Relaxed surfaces of Nb2NiMg3O9 (P321)

Miller indices refer to the conventional cell with roughly a = 5.2 Å, c = 14.0 Å. A slab's termination, or an adsorbate's site, needn't be the most stable one. Unless it was free, the lattice is the bulk crystal's, which may come from another functional.

A (10-12) slab (18 Mg, 12 Nb, 6 Ni and 54 O atoms, net moment 12 μB), relaxed in r2SCAN:
90
Lattice="5.1443 0 0 0 16.5647 0 0 0 27.2023" pbc="T T F"
O 1.602 2.338 7.498
O 0.963 10.579 7.492
Mg 0.026 3.214 8.249
Mg 2.539 11.461 8.215
O 4.288 1.395 8.549
O 3.434 9.649 8.508
O 4.244 12.314 8.742
O 3.461 4.049 8.761
Nb 2.612 2.174 8.988
Nb 5.082 10.435 8.977
Ni 0.056 0.012 9.52
Mg 2.501 8.268 9.547
O 1.116 3.499 9.839
O 1.838 6.365 9.777
O 1.46 11.788 9.809
O 0.691 14.68 9.773
O 1.848 0.623 9.943
O 0.703 8.903 9.947
Nb 2.61 4.777 10.511
Nb 5.117 13.059 10.464
Ni 0.113 7.062 10.582
Mg 2.442 15.335 10.58
O 4.389 11.069 10.945
O 3.328 2.795 10.954
O 4.321 5.4 11.145
O 3.418 13.676 11.131
O 3.579 8.128 11.217
O 4.145 16.434 11.179
Mg 0.013 3.421 11.506
Mg 2.562 11.734 11.49
Mg 2.553 1.279 11.929
Mg 0.02 9.53 11.903
O 1.665 4.71 12.222
O 0.935 13.009 12.178
O 0.869 7.502 12.356
O 1.715 15.786 12.381
O 0.699 1.785 12.495
O 1.873 10.077 12.492
Nb 5.111 16.365 12.84
Nb 2.614 8.073 12.871
Ni 2.553 14.058 13.115
Mg 0.043 5.777 13.169
O 4.369 3.895 13.513
O 3.336 12.2 13.504
O 3.637 1.093 13.601
O 4.088 9.375 13.601
O 3.336 6.55 13.699
O 4.369 14.855 13.689
Mg 0.043 12.973 14.033
Ni 2.553 4.693 14.087
Nb 2.614 10.677 14.331
Nb 5.111 2.386 14.362
O 0.699 0.401 14.707
O 1.873 8.674 14.71
O 1.715 2.964 14.821
O 0.869 11.248 14.846
O 0.935 5.741 15.024
O 1.665 14.04 14.98
Mg 2.553 0.907 15.273
Mg 0.02 9.22 15.299
Mg 2.562 7.017 15.712
Mg 0.013 15.33 15.697
O 4.145 2.316 16.023
O 3.579 10.623 15.985
O 3.418 5.075 16.072
O 4.321 13.351 16.057
O 3.328 15.956 16.248
O 4.389 7.682 16.257
Mg 2.442 3.416 16.622
Ni 0.113 11.689 16.62
Nb 5.117 5.691 16.738
Nb 2.61 13.974 16.691
O 1.848 1.563 17.259
O 0.703 9.847 17.255
O 0.691 4.071 17.429
O 1.46 6.962 17.393
O 1.838 12.386 17.426
O 1.116 15.252 17.363
Ni 0.056 2.174 17.682
Mg 2.501 10.483 17.655
Nb 2.612 0.012 18.214
Nb 5.082 8.316 18.225
O 3.461 14.702 18.441
O 4.244 6.437 18.461
O 4.288 0.791 18.653
O 3.434 9.102 18.694
Mg 2.539 7.29 18.988
Mg 0.026 15.537 18.953
O 0.963 8.172 19.71
O 1.602 16.413 19.704

A (10-10) slab (18 Mg, 12 Nb, 6 Ni and 54 O atoms, net moment 12 μB), relaxed in r2SCAN:
90
Lattice="5.1443 0 0 0 13.9641 0 0 0 26.7864" pbc="T T F"
O 3.549 2.318 7.375
O 1.551 9.303 7.43
O 1.286 4.873 7.49
O 3.826 11.794 7.529
O 1.897 13.936 7.648
Mg 0.008 3.358 7.712
Mg 4.996 6.259 7.728
O 3.229 6.995 7.652
Ni 0.004 10.334 7.696
Mg 0.136 13.167 7.705
Nb 2.682 1.509 8.758
O 4.144 4.686 8.787
Nb 2.479 8.514 8.804
O 0.973 11.638 8.804
Nb 2.422 5.509 8.92
Nb 2.7 12.472 8.941
O 4.151 0.039 8.983
O 0.957 2.326 9.044
O 0.995 7.045 9.013
O 4.214 9.335 9.061
O 3.251 6.95 10.2
O 1.899 13.916 10.206
O 3.567 2.313 10.304
Mg 0.096 0.869 10.444
Ni 5.109 3.656 10.446
O 1.612 9.295 10.359
O 1.732 4.673 10.476
Mg 5.053 7.833 10.478
Mg 0.05 10.657 10.477
O 3.391 11.643 10.495
O 0.759 2.312 11.837
Mg 2.578 3.261 11.86
O 4.152 4.662 11.936
Mg 2.546 6.195 11.896
O 4.375 9.281 11.861
Ni 2.583 10.263 11.903
Mg 2.606 13.139 11.901
O 1.009 11.64 11.982
O 0.711 6.978 12.11
O 4.444 13.957 12.101
O 1.704 4.668 13.271
O 3.46 11.643 13.276
O 1.529 0 13.393
Nb 0.021 1.506 13.406
Nb 5.132 5.467 13.352
O 3.63 6.982 13.393
Nb 5.132 8.497 13.434
Nb 0.021 12.458 13.381
O 3.46 2.321 13.51
O 1.704 9.296 13.515
O 4.444 0.007 14.685
O 0.711 6.986 14.676
O 1.009 2.324 14.804
Mg 2.606 0.825 14.886
Ni 2.583 3.701 14.883
O 4.375 4.683 14.925
Mg 2.546 7.769 14.89
O 4.152 9.302 14.851
Mg 2.578 10.703 14.926
O 0.759 11.652 14.95
O 3.391 2.322 16.291
Mg 0.05 3.307 16.31
Mg 5.053 6.131 16.309
O 1.732 9.291 16.31
Ni 5.109 10.308 16.34
Mg 0.096 13.095 16.343
O 1.612 4.669 16.427
O 3.567 11.651 16.483
O 1.899 0.048 16.58
O 3.251 7.014 16.586
O 4.214 4.629 17.725
O 0.957 11.638 17.742
Nb 2.7 1.492 17.846
O 0.995 6.919 17.773
O 4.151 13.925 17.804
Nb 2.422 8.455 17.866
O 0.973 2.326 17.983
Nb 2.479 5.45 17.982
O 4.144 9.279 18
Nb 2.682 12.455 18.029
O 1.897 0.028 19.139
Mg 0.136 0.797 19.082
Ni 0.004 3.63 19.09
O 3.229 6.969 19.134
Mg 4.996 7.705 19.059
Mg 0.008 10.606 19.075
O 3.826 2.17 19.257
O 1.286 9.091 19.296
O 1.551 4.661 19.357
O 3.549 11.646 19.412

A (0001) slab (6 Mg, 4 Nb, 2 Ni and 18 O atoms, net moment 4 μB), relaxed in r2SCAN with the first 10 atoms held:
30
Lattice="5.1443 0 0 -2.5722 4.4551 0 0 0 28.3637" pbc="T T F"
Nb 0 0 12.198
O 0.747 1.548 13.006
O -1.605 3.034 13.006
O 0.858 4.328 13.006
Mg 2.572 1.485 13.985
Ni 0 2.97 14.365
O 1.725 0.109 15.36
O 4.188 1.439 15.36
O 1.804 2.907 15.36
Nb 0 0 16.154
Mg 0 2.97 8.076
O 3.469 0.132 8.373
O 0.952 1.385 8.373
O 3.295 2.938 8.373
Nb 0 0 9.193
Mg 2.572 1.485 9.74
O -0.748 1.311 10.689
O 1.811 3.152 10.689
O -1.063 4.447 10.689
Mg 0 2.97 11.56
Mg 2.572 1.485 16.859
O 0.742 1.301 17.671
O -1.817 3.162 17.671
O 1.075 4.448 17.671
Mg 0 2.97 18.596
Nb 0 0 19.158
O -0.784 1.518 19.963
O 1.65 3.018 19.963
O -0.866 4.375 19.963
Ni 2.572 1.485 20.406

A (01-12) slab (18 Mg, 12 Nb, 6 Ni and 54 O atoms, net moment 12 μB), relaxed in r2SCAN:
90
Lattice="5.1443 0 0 0 16.5647 0 0 0 27.3954" pbc="T T F"
O 3.055 3.95 7.226
O 4.632 12.287 7.271
O 1.622 1.818 8.832
Nb 2.411 3.738 8.796
O 0.908 10.074 8.829
Nb 0.169 11.992 8.817
O 0.788 4.707 8.901
O 1.8 12.931 8.909
Mg 5.036 1.032 9.24
Mg 2.651 9.324 9.234
Ni 4.932 6.265 9.379
Mg 2.842 14.51 9.354
O 3.533 16.334 9.699
O 3.921 2.488 9.828
O 4.114 8.007 9.76
O 3.78 10.754 9.84
O 3.406 5.169 9.901
O 4.354 13.436 9.953
Nb 2.467 1.278 10.651
Mg 5.04 3.942 10.669
Nb 0.078 9.546 10.692
Mg 2.667 12.186 10.707
Mg 2.57 6.702 10.827
Ni 0.064 14.946 10.811
O 0.832 0.252 10.936
O 1.72 8.545 10.931
O 1.652 2.991 11.127
O 0.905 11.249 11.138
O 0.666 5.995 11.188
O 1.905 14.256 11.198
O 3.303 1.245 12.399
O 4.371 9.527 12.422
O 4.36 4.111 12.593
O 3.398 6.837 12.63
O 3.367 12.381 12.607
O 4.349 15.104 12.592
Mg 5.129 0.433 12.921
Mg 2.544 3.283 12.863
Nb 5.12 6.086 12.949
Mg 0.044 11.591 12.871
Ni 2.585 8.69 12.981
Nb 2.615 14.382 12.952
O 0.958 7.542 13.646
O 0.958 2.044 13.749
O 1.463 4.793 13.698
O 1.627 10.321 13.74
O 1.132 13.075 13.698
O 1.627 15.83 13.656
Ni 2.585 0.896 14.414
Nb 5.12 3.5 14.447
Nb 2.615 11.768 14.444
Mg 2.544 6.303 14.532
Mg 5.129 9.153 14.474
Mg 0.044 14.56 14.525
O 3.398 2.749 14.765
O 4.36 5.475 14.802
O 4.349 11.047 14.803
O 3.367 13.769 14.789
O 4.371 0.058 14.974
O 3.303 8.341 14.996
O 0.666 3.591 16.207
O 1.905 11.895 16.198
O 1.652 6.595 16.268
O 0.905 14.901 16.257
O 1.72 1.041 16.464
O 0.832 9.333 16.46
Mg 2.57 2.884 16.569
Ni 0.064 11.204 16.584
Nb 0.078 0.04 16.703
Mg 5.04 5.643 16.726
Nb 2.467 8.308 16.744
Mg 2.667 13.965 16.688
O 4.354 12.714 17.442
O 3.406 4.417 17.494
O 4.114 1.579 17.635
O 3.921 7.097 17.567
O 3.78 15.397 17.555
O 3.533 9.816 17.697
Ni 4.932 3.32 18.017
Mg 2.842 11.64 18.041
Mg 2.651 0.262 18.161
Mg 5.036 8.553 18.155
O 0.788 4.879 18.495
O 1.8 13.22 18.486
Nb 2.411 5.848 18.6
O 1.622 7.768 18.563
Nb 0.169 14.158 18.578
O 0.908 16.077 18.566
O 4.632 13.864 20.125
O 3.055 5.636 20.17

A (10-11) slab (18 Mg, 12 Nb, 6 Ni and 54 O atoms, net moment 12 μB), relaxed in r2SCAN with the first 46 atoms held:
90
Lattice="5.1443 0 0 2.5722 14.6575 0 0 0 29.522" pbc="T T F"
O 3.658 3.943 11.57
O 6.112 8.818 11.634
Ni 2.572 0.344 11.981
Nb 5.144 5.387 12.031
Mg 2.572 10.257 12.026
O 4.377 1.272 12.343
O 1.725 6.111 12.376
O 4.399 10.988 12.462
O 0.743 3.552 12.797
O 3.43 8.425 12.867
O 5.891 13.274 12.922
Mg 2.572 4.248 13.226
Nb 5.144 9.156 13.233
Mg 2.572 14.188 13.28
O 4.188 5.707 13.643
O 1.615 0.826 13.742
O 6.635 10.595 13.693
Mg 2.572 7.002 14.105
Mg 5.144 2.284 14.159
Nb 5.144 12.034 14.152
O 5.891 7.916 14.463
O 3.43 12.765 14.518
O 3.315 2.981 14.589
O 4.399 10.203 14.923
O 4.297 0.422 15.009
O 1.804 5.26 15.042
Nb 2.572 1.146 15.354
Ni 5.144 6.189 15.404
Mg 2.572 10.933 15.359
O 1.086 2.589 15.815
O 6.112 12.372 15.751
O 3.539 7.464 15.879
Ni 2.572 13.647 16.225
Nb 2.572 4.033 16.275
Mg 5.144 8.903 16.27
O 4.297 4.757 16.621
O 4.377 14.576 16.588
O 1.827 9.633 16.707
O 3.315 2.198 17.041
O 6.002 7.071 17.111
O 3.319 11.92 17.167
Mg 5.144 2.894 17.471
Nb 2.572 7.802 17.478
Mg 5.144 12.834 17.524
O 1.615 4.352 17.888
O 4.063 9.241 17.937
O 3.548 10.184 7.472
Mg 5.115 11.212 7.979
O 6.83 12.147 8.265
O 6.012 9.495 8.66
O 3.487 14.508 8.683
Nb 2.497 10.413 8.934
Mg 2.552 0.724 9.26
O 3.896 2.262 9.513
O 4.068 11.841 9.493
Nb 2.648 13.298 9.775
Mg 5.044 8.45 9.994
Mg 2.473 3.539 10.142
O 3.247 9.112 10.238
O 6.08 14.079 10.293
O 5.87 4.279 10.362
O 1.625 1.762 10.705
O 6.976 11.479 10.703
O 4.386 6.67 10.835
Nb 5.033 2.495 11.03
Mg 5.193 12.298 11.108
Ni 2.64 7.564 11.302
O 3.55 13.72 11.458
O 6.773 14.147 18.032
Mg 5.069 5.633 18.2
Mg 2.539 0.915 18.398
Nb 2.662 10.687 18.469
O 3.285 6.495 18.654
O 0.74 1.687 18.805
O 6.073 11.445 18.808
O 1.826 8.922 19.143
O 4.238 13.741 19.233
O 4.446 4.072 19.278
Mg 5.228 9.683 19.388
Ni 2.653 4.712 19.521
Nb 7.667 14.537 19.715
O 3.655 1.346 20.011
O 3.793 10.973 19.967
Ni 5.189 12.438 20.273
Nb 5.186 2.757 20.573
O 1.711 3.657 20.798
O 6.749 13.343 20.789
O 0.871 1.023 21.24
Mg 2.59 1.942 21.523
O 4.16 2.976 22.048

A (10-13) slab (24 Mg, 16 Nb, 8 Ni and 72 O atoms, net moment 16 μB), relaxed in r2SCAN with the first 63 atoms held:
120
Lattice="5.1443 0 0 2.5722 19.3295 0 0 0 29.6942" pbc="T T F"
Mg 2.572 4.355 11.592
O 3.658 15.132 11.629
Mg 5.144 6.579 11.665
O 6.002 8.594 11.714
Mg 2.572 0.518 12.031
O 4.377 17.871 12.107
Nb 5.144 2.836 12.193
O 1.615 11.378 12.21
O 4.399 4.82 12.305
O 3.539 7.7 12.649
O 5.887 14.242 12.558
Nb 5.144 16.227 12.676
O 0.747 1.182 12.753
Ni 2.572 18.546 12.841
O 1.491 3.927 13.238
O 4.297 10.458 13.171
Mg 5.144 12.505 13.225
Mg 2.572 14.679 13.25
O 6.869 16.725 13.305
Ni 5.144 8.637 13.635
O 5.891 6.672 13.722
O 3.539 0.154 13.827
Nb 2.572 10.957 13.799
O 3.315 12.941 13.917
O 4.399 3.034 14.171
Nb 5.144 5.018 14.282
O 4.188 15.806 14.265
Mg 2.572 7.336 14.445
O 1.804 9.312 14.368
Mg 5.144 1.275 14.811
O 6.23 12.051 14.847
O 3.43 18.589 14.761
Mg 2.572 3.499 14.883
O 3.43 5.514 14.933
Mg 2.572 16.767 15.249
O 6.949 14.79 15.326
O 4.188 8.297 15.429
Nb 5.144 19.085 15.412
O 1.827 1.739 15.524
O 3.315 11.162 15.777
O 0.967 4.619 15.867
Nb 2.572 13.146 15.895
O 5.891 17.431 15.972
Ni 5.144 15.465 16.059
O 1.725 7.378 16.39
Mg 2.572 9.424 16.444
O 4.063 0.846 16.456
Mg 5.144 11.598 16.469
O 4.297 13.645 16.523
O 3.319 3.592 16.941
Ni 2.572 5.557 16.854
Nb 5.144 7.876 17.018
O 3.539 16.403 17.045
O 5.887 9.861 17.136
O 4.399 19.283 17.389
Nb 2.572 1.938 17.501
O 6.76 12.725 17.484
O 4.377 6.232 17.587
Mg 5.144 4.255 17.663
O 6.002 15.509 17.98
Mg 5.144 17.524 18.029
Mg 5.144 0.418 18.102
O 3.658 8.971 18.066
O 3.541 6.339 7.529
O 0.877 5.205 8.307
Mg 5.132 7.032 8.407
O 6.259 18.432 8.462
O 4.517 1.701 8.936
Nb 2.53 5.842 8.941
Mg 5.109 3.584 8.979
O 1.686 7.762 9.122
O 4.159 14.468 9.086
O 3.357 17.426 9.399
Nb 7.588 19.12 9.447
O 3.298 4.145 9.53
Ni 2.777 2.139 9.734
O 6.852 13.381 9.936
Mg 2.699 15.619 9.921
O 1.805 0.543 10.007
O 4.051 7.02 10.043
Mg 5.144 17.782 9.976
O 3.253 9.853 10.543
Nb 5.184 14.065 10.486
Ni 2.655 11.88 10.585
O 0.995 3.23 10.66
O 5.95 16.015 10.651
Nb 2.571 8.124 10.923
O 1.834 6.075 10.992
O 4.454 12.303 11.134
O 6.746 18.896 11.133
Mg 5.052 10.361 11.331
O 3.406 2.347 11.621
O 0.863 2.467 18.121
Mg 5.044 13.773 18.327
O 1.592 5.211 18.658
O 4.449 11.818 18.659
Nb 2.58 16.003 18.698
O 6.965 18.043 18.727
O 5.946 8.039 19.105
Ni 2.618 12.274 19.094
O 3.537 1.717 19.156
Nb 5.148 10.079 19.181
O 3.239 14.272 19.153
Mg 4.988 6.416 19.56
O 4.485 4.333 19.667
O 1.729 10.638 19.727
O 4.038 17.102 19.659
Mg 2.598 8.679 19.752
Ni 5.263 2.51 20.003
Nb 2.69 4.711 20.065
O 0.717 0.636 20.211
O 3.125 6.444 20.607
O 4.186 9.536 20.605
O 6.82 16.373 20.617
Mg 2.502 1.166 20.761
Nb 2.507 18.207 20.789
O 1.878 3.28 20.981
Mg 5.116 17.077 21.289
O 6.02 18.922 21.424
O 3.554 17.774 22.202

A (20-21) slab (30 Mg, 20 Nb, 10 Ni and 90 O atoms, net moment 20 μB), relaxed in r2SCAN with the first 68 atoms held:
150
Lattice="5.1443 0 0 2.5722 28.2812 0 0 0 28.2319" pbc="T T F"
Nb 5.144 0.088 11.596
O 3.43 0.866 11.849
O 0.967 10.321 11.79
Mg 5.144 20.533 11.85
O 1.725 3.228 11.986
Mg 2.572 11.802 11.961
O 6.76 22.037 12.043
Nb 5.144 3.995 12.219
O 4.399 12.589 12.283
Mg 5.144 23.388 12.305
O 5.891 14.919 12.394
O 3.658 5.491 12.458
O 3.319 24.344 12.522
Mg 2.572 15.876 12.611
O 6.971 26.674 12.633
Nb 5.144 6.988 12.697
O 1.725 7.755 12.93
O 4.188 17.227 12.873
Mg 5.144 27.462 12.955
O 0.967 0.662 13.126
O 3.43 10.117 13.067
Mg 2.572 18.731 13.066
Nb 5.144 10.895 13.32
Ni 2.572 1.994 13.404
O 5.887 19.484 13.387
O 4.377 21.806 13.493
O 4.377 2.966 13.623
O 1.491 12.386 13.558
O 0.743 5.288 13.729
Ni 2.572 22.778 13.712
Nb 5.144 13.878 13.796
Mg 2.572 6.041 14.049
O 3.43 14.655 14.049
O 6.112 24.11 13.989
O 4.188 7.545 14.243
O 1.725 17.017 14.186
Mg 2.572 25.592 14.16
Nb 5.144 17.784 14.419
Mg 2.572 8.896 14.505
O 4.399 26.379 14.482
O 3.319 0.428 14.594
O 5.891 9.853 14.721
O 3.658 19.281 14.658
Mg 5.144 1.385 14.81
O 4.399 12.183 14.833
Nb 5.144 20.777 14.896
O 1.615 2.735 15.073
O 6.869 21.545 15.129
Mg 2.572 12.97 15.155
Mg 5.144 4.239 15.266
O 6.112 14.452 15.326
O 3.43 23.907 15.267
Nb 5.144 24.684 15.52
O 3.315 4.992 15.586
Ni 2.572 15.784 15.604
O 1.804 7.314 15.692
O 4.377 16.756 15.823
O 6.635 26.176 15.757
Ni 5.144 8.287 15.911
O 5.887 19.078 15.929
Nb 5.144 27.667 15.995
O 0.858 0.164 16.248
O 3.539 9.619 16.189
Mg 2.572 19.831 16.249
O 4.297 2.526 16.386
Mg 5.144 11.1 16.36
O 4.188 21.335 16.442
Nb 2.572 3.293 16.619
O 3.544 11.033 7.461
Mg 5.109 12.128 7.813
O 1.68 13.091 7.952
O 3.477 15.484 8.019
Mg 5.101 16.467 8.471
O 6.424 18.031 8.499
O 6.008 10.529 8.74
Nb 2.495 11.478 8.874
Mg 4.997 19.376 8.924
O 3.248 20.157 8.986
O 4.056 12.97 9.215
O 6.736 22.503 9.168
Nb 2.628 14.458 9.272
Ni 5.169 23.459 9.534
O 3.795 24.915 9.604
O 6.058 15.299 9.665
O 4.138 17.683 9.725
Nb 2.419 18.472 9.982
Mg 5.225 26.274 10.021
O 6.985 27.021 10.112
Mg 5.047 9.711 10.226
O 0.891 1.086 10.327
O 6.161 20.001 10.286
O 3.245 10.386 10.358
Nb 2.517 21.473 10.385
O 1.822 12.794 10.462
Mg 2.563 2.048 10.638
O 3.99 3.53 10.725
Mg 5.182 13.658 10.739
O 4.24 22.274 10.737
O 3.527 15.115 10.886
O 6.065 24.603 10.86
Mg 2.553 4.902 11.08
Nb 2.665 25.396 11.064
O 0.783 5.634 11.226
Ni 5.102 16.416 11.22
O 4.392 8.066 11.319
O 1.739 17.452 11.421
O 4.081 26.869 11.421
O 3.273 19.741 11.494
Ni 2.639 9.03 11.652
Mg 2.496 22.648 16.553
O 1.865 11.94 16.712
O 1.062 4.791 16.785
O 3.379 14.229 16.792
O 5.858 23.579 16.881
Mg 5.192 15.232 16.985
O 4.355 26.043 16.989
Mg 2.591 26.802 17.149
Nb 2.453 6.271 17.158
O 4.199 7.039 17.348
O 1.645 16.565 17.309
O 0.916 9.415 17.458
Mg 5.117 18.033 17.468
O 6.293 28.185 17.461
Ni 5.169 1.321 17.588
Nb 2.635 10.204 17.845
O 3.318 18.853 17.756
O 1.614 2.297 17.858
O 4.123 11.674 17.936
O 7.018 21.279 17.866
Ni 5.222 21.937 18.002
O 3.274 4.625 18.105
Mg 5.044 5.339 18.179
Nb 2.696 13.201 18.221
O 6.121 14.01 18.484
O 1.313 6.702 18.639
Mg 5.13 8.221 18.649
O 4.252 16.345 18.565
Nb 2.537 17.195 18.928
O 6.234 18.693 18.996
O 3.491 9.158 19.076
O 1.87 11.533 19.226
Mg 5.27 12.339 19.306
Nb 2.613 20.17 19.339
O 4.285 21.093 19.429
O 3.832 13.682 19.685
Ni 5.202 15.186 19.771
O 1.61 16.18 20.157
O 3.446 18.555 20.262
Mg 5.165 19.504 20.398
O 6.735 20.606 20.77
